Relaxed structures from a DFT study of atomic Al adsorbed on Al/Ni-terminated NiAl(110) precovered with 10.7 O per nm²

They can include metastable forms and reference structures, such as a clean host or a free molecule. Learned potentials proposed many of the starting structures, and made any amorphous part.

A slab (Al33Ni32O10), relaxed in rev-vdW-DF2 with the first 32 atoms held:
75
Lattice="9.9787 0 0 -3.3262 9.408 0 0 0 20" pbc="T T F"
Ni 0 0 6
Al 2.495 0 6
Ni 4.989 0 6
Al 7.484 0 6
Al -0.832 2.352 6
Ni 1.663 2.352 6
Al 4.158 2.352 6
Ni 6.652 2.352 6
Ni -1.663 4.704 6
Al 0.832 4.704 6
Ni 3.326 4.704 6
Al 5.821 4.704 6
Al -2.495 7.056 6
Ni 0 7.056 6
Al 2.495 7.056 6
Ni 4.989 7.056 6
Al 0.832 1.176 8.037
Ni 3.326 1.176 8.037
Al 5.821 1.176 8.037
Ni 8.316 1.176 8.037
Ni 0 3.528 8.037
Al 2.495 3.528 8.037
Ni 4.989 3.528 8.037
Al 7.484 3.528 8.037
Al -0.832 5.88 8.037
Ni 1.663 5.88 8.037
Al 4.158 5.88 8.037
Ni 6.653 5.88 8.037
Ni -1.663 8.232 8.037
Al 0.832 8.232 8.037
Ni 3.326 8.232 8.037
Al 5.821 8.232 8.037
Al 7.484 0 9.913
Al 0.832 4.704 9.913
Al 2.495 0 9.953
Al 4.178 2.38 10.005
Al 9.131 2.363 10.05
Al 5.821 4.704 10.047
Al 2.511 7.045 10.05
Al 7.465 7.028 10.005
Ni 6.654 2.395 10.142
Ni 3.367 4.72 10.142
Ni 8.275 4.688 10.142
Ni 4.988 7.013 10.142
Ni 0.022 0.028 10.188
Ni 1.644 2.322 10.188
Ni 0.02 7.085 10.188
Ni 1.642 9.38 10.188
Ni 3.323 1.171 11.772
Ni -1.659 8.236 11.772
Ni 8.163 0.95 11.877
Ni 4.985 3.52 11.921
Ni 0.163 3.748 11.877
Ni 1.502 5.66 11.877
Ni 6.658 5.888 11.921
Ni 3.48 8.458 11.877
Al 0.527 1.392 12.531
Al 1.138 8.016 12.531
Al 5.73 1.115 12.578
Al 2.469 3.422 12.578
Al -0.804 5.986 12.578
Al 5.913 8.293 12.577
Al 7.649 3.412 12.762
Al 3.995 5.996 12.762
O 9.098 2.387 13.089
O 2.545 7.021 13.089
O 6.17 2.646 13.336
O 3.766 4.346 13.336
O 7.878 5.062 13.336
O 5.473 6.762 13.336
O 4.334 0.228 13.484
O 2.097 1.809 13.484
O -0.432 7.598 13.484
O -2.67 9.181 13.484
Al 2.495 0 13.751

A slab (Al33Ni32O10), relaxed in rev-vdW-DF2 with the first 32 atoms held:
75
Lattice="9.9787 0 0 -3.3262 9.408 0 0 0 20" pbc="T T F"
Ni 0 0 6
Al 2.495 0 6
Ni 4.989 0 6
Al 7.484 0 6
Al -0.832 2.352 6
Ni 1.663 2.352 6
Al 4.158 2.352 6
Ni 6.652 2.352 6
Ni -1.663 4.704 6
Al 0.832 4.704 6
Ni 3.326 4.704 6
Al 5.821 4.704 6
Al -2.495 7.056 6
Ni 0 7.056 6
Al 2.495 7.056 6
Ni 4.989 7.056 6
Al 0.832 1.176 8.037
Ni 3.326 1.176 8.037
Al 5.821 1.176 8.037
Ni 8.316 1.176 8.037
Ni 0 3.528 8.037
Al 2.495 3.528 8.037
Ni 4.989 3.528 8.037
Al 7.484 3.528 8.037
Al -0.832 5.88 8.037
Ni 1.663 5.88 8.037
Al 4.158 5.88 8.037
Ni 6.653 5.88 8.037
Ni -1.663 8.232 8.037
Al 0.832 8.232 8.037
Ni 3.326 8.232 8.037
Al 5.821 8.232 8.037
Al 7.509 0.036 9.936
Al 0.788 4.669 9.932
Al 4.163 2.384 9.996
Al 9.137 2.351 10
Al 7.488 7.02 9.993
Al -0.813 9.406 9.981
Ni 6.621 2.387 10.114
Ni 3.343 4.732 10.137
Al 5.798 4.718 10.071
Ni 8.252 4.69 10.123
Ni 4.989 7.04 10.145
Al 2.512 7.051 10.091
Ni -3.309 9.369 10.134
Ni 1.678 2.343 10.158
Ni 0.034 7.08 10.211
Ni 1.678 9.406 10.19
Ni 3.267 1.238 11.799
Ni 1.439 5.631 11.834
Ni -1.613 8.194 11.788
Ni 8.329 1.175 11.895
Ni -0.018 3.464 11.866
Ni 4.864 3.554 11.922
Ni 6.693 5.927 11.915
Ni 3.558 8.61 11.913
Al 0.719 1.262 12.348
Al 5.74 1.169 12.541
Al 7.524 3.533 12.482
Al 1.124 8.022 12.484
Al 5.907 8.348 12.598
Al 3.985 6.002 12.685
O 2.59 7.1 12.994
Al 2.142 3.537 13.205
Al -0.539 5.815 13.218
O 6.142 2.721 13.269
O 7.878 5.066 13.341
O 5.461 6.78 13.283
O 4.337 0.265 13.417
O 3.659 4.389 13.359
O -2.586 9.084 13.458
O 0.755 4.615 13.622
O 2.053 1.787 13.699
O -0.292 7.557 13.709
Al -0.784 9.374 13.806

A slab (Al32Ni32O10), relaxed in rev-vdW-DF2 with the first 32 atoms held:
74
Lattice="9.9787 0 0 -3.3262 9.408 0 0 0 20" pbc="T T F"
Ni 0 0 6
Al 2.495 0 6
Ni 4.989 0 6
Al 7.484 0 6
Al -0.832 2.352 6
Ni 1.663 2.352 6
Al 4.158 2.352 6
Ni 6.652 2.352 6
Ni -1.663 4.704 6
Al 0.832 4.704 6
Ni 3.326 4.704 6
Al 5.821 4.704 6
Al -2.495 7.056 6
Ni 0 7.056 6
Al 2.495 7.056 6
Ni 4.989 7.056 6
Al 0.832 1.176 8.037
Ni 3.326 1.176 8.037
Al 5.821 1.176 8.037
Ni 8.316 1.176 8.037
Ni 0 3.528 8.037
Al 2.495 3.528 8.037
Ni 4.989 3.528 8.037
Al 7.484 3.528 8.037
Al -0.832 5.88 8.037
Ni 1.663 5.88 8.037
Al 4.158 5.88 8.037
Ni 6.653 5.88 8.037
Ni -1.663 8.232 8.037
Al 0.832 8.232 8.037
Ni 3.326 8.232 8.037
Al 5.821 8.232 8.037
Al 2.495 0 10.023
Al 7.484 0 9.973
Al -0.831 2.352 10.023
Al 0.832 4.704 9.973
Al 5.821 4.704 10.023
Al 2.495 7.056 10.023
Ni 4.954 0.013 10.105
Ni 1.688 2.323 10.105
Al 4.158 2.352 10.065
Ni 6.628 2.381 10.105
Ni 3.362 4.69 10.105
Ni 8.281 4.717 10.105
Ni 5.014 7.027 10.105
Al -2.495 7.056 10.065
Ni -0.024 7.085 10.105
Ni -3.29 9.394 10.105
Ni 8.26 1.096 11.815
Ni 0.057 3.608 11.816
Ni 1.607 5.801 11.815
Ni 3.384 8.312 11.816
Ni 3.301 1.139 11.905
Ni 5.016 3.565 11.904
Ni 6.627 5.843 11.904
Ni -1.637 8.268 11.904
Al 5.853 1.154 12.412
Al 2.465 3.55 12.412
Al -0.8 5.858 12.412
Al 5.791 8.254 12.412
Al 0.558 1.37 13.077
Al 7.76 3.333 13.079
Al 3.883 6.075 13.08
Al 1.107 8.038 13.077
O 4.538 0.345 13.288
O 2.14 2.041 13.288
O 6.177 2.663 13.288
O 3.779 4.359 13.289
O 7.864 5.049 13.289
O 5.466 6.745 13.289
O -0.475 7.367 13.289
O -2.874 9.063 13.289
O -0.83 2.352 13.536
O 2.495 7.056 13.536
